Relaxed crystal structures

Ti3B4O (R-3m), relaxed in r2SCAN:
{"group": "R-3m", "cell": {"a": 2.991, "c": 27.385}, "sites": [["Ti", "3a", 0, 0, 0], ["Ti", "6c", 0, 0, 0.1163], ["B", "6c", 0, 0, 0.3921], ["B", "6c", 0, 0, 0.2738], ["O", "3b", 0, 0, 0.5]]}

ScTi3B5O (Cmcm), relaxed in r2SCAN:
{"group": "Cmcm", "cell": {"a": 3.225, "b": 38.477, "c": 3.04}, "sites": [["Ti", "4c", 0, 0.4657, 0.25], ["Ti", "4c", 0, 0.6022, 0.25], ["Ti", "4c", 0, 0.3327, 0.25], ["Sc", "4c", 0, 0.2176, 0.25], ["B", "4c", 0, 0.0113, 0.25], ["B", "4c", 0, 0.0566, 0.25], ["B", "4c", 0, 0.9206, 0.25], ["B", "4c", 0, 0.875, 0.25], ["B", "4c", 0, 0.1495, 0.25], ["O", "4c", 0, 0.2763, 0.25]]}

ScTi3B5O (Cmcm), no spin, relaxed in r2SCAN:
{"group": "Cmcm", "cell": {"a": 3.224, "b": 38.481, "c": 3.04}, "sites": [["Ti", "4c", 0, 0.4657, 0.25], ["Ti", "4c", 0, 0.6022, 0.25], ["Ti", "4c", 0, 0.3328, 0.25], ["Sc", "4c", 0, 0.2175, 0.25], ["B", "4c", 0, 0.0113, 0.25], ["B", "4c", 0, 0.0566, 0.25], ["B", "4c", 0, 0.9206, 0.25], ["B", "4c", 0, 0.875, 0.25], ["B", "4c", 0, 0.1495, 0.25], ["O", "4c", 0, 0.2763, 0.25]]}

Sc2Ti5B8O2 (Immm), relaxed in r2SCAN:
{"group": "Immm", "cell": {"a": 3.224, "b": 33.242, "c": 3.043}, "sites": [["Ti", "2a", 0, 0, 0], ["Ti", "4h", 0, 0.079, 0.5], ["Ti", "4g", 0, 0.1544, 0], ["Sc", "4g", 0, 0.2876, 0], ["O", "4g", 0, 0.2196, 0], ["B", "4g", 0, 0.4738, 0], ["B", "4h", 0, 0.4475, 0.5], ["B", "4h", 0, 0.3947, 0.5], ["B", "4g", 0, 0.3663, 0]]}

Ti4B5O (Cmcm), relaxed in r2SCAN:
{"group": "Cmcm", "cell": {"a": 3.178, "b": 38.106, "c": 3.008}, "sites": [["Ti", "4c", 0, 0.4655, 0.25], ["Ti", "4c", 0, 0.6034, 0.25], ["Ti", "4c", 0, 0.3296, 0.25], ["Ti", "4c", 0, 0.2168, 0.25], ["B", "4c", 0, 0.0115, 0.25], ["B", "4c", 0, 0.0574, 0.25], ["B", "4c", 0, 0.9195, 0.25], ["B", "4c", 0, 0.8735, 0.25], ["B", "4c", 0, 0.1511, 0.25], ["O", "4c", 0, 0.274, 0.25]]}

Ti3VB5O (Cmcm), no spin, relaxed in r2SCAN:
{"group": "Cmcm", "cell": {"a": 3.124, "b": 37.632, "c": 3.001}, "sites": [["Ti", "4c", 0, 0.4649, 0.25], ["Ti", "4c", 0, 0.6051, 0.25], ["V", "4c", 0, 0.3294, 0.25], ["Ti", "4c", 0, 0.217, 0.25], ["B", "4c", 0, 0.0117, 0.25], ["B", "4c", 0, 0.0582, 0.25], ["B", "4c", 0, 0.9183, 0.25], ["B", "4c", 0, 0.8716, 0.25], ["B", "4c", 0, 0.1536, 0.25], ["O", "4c", 0, 0.275, 0.25]]}

Ti4B4O (Pmmm), no spin, relaxed in r2SCAN:
{"group": "Pmmm", "cell": {"a": 3.221, "b": 8.959, "c": 3.016}, "sites": [["Ti", "1a", 0, 0, 0], ["Ti", "2n", 0, 0.2793, 0.5], ["Ti", "1f", 0.5, 0.5, 0], ["B", "2p", 0.5, 0.0979, 0.5], ["B", "2o", 0.5, 0.2032, 0], ["O", "1g", 0, 0.5, 0.5]]}
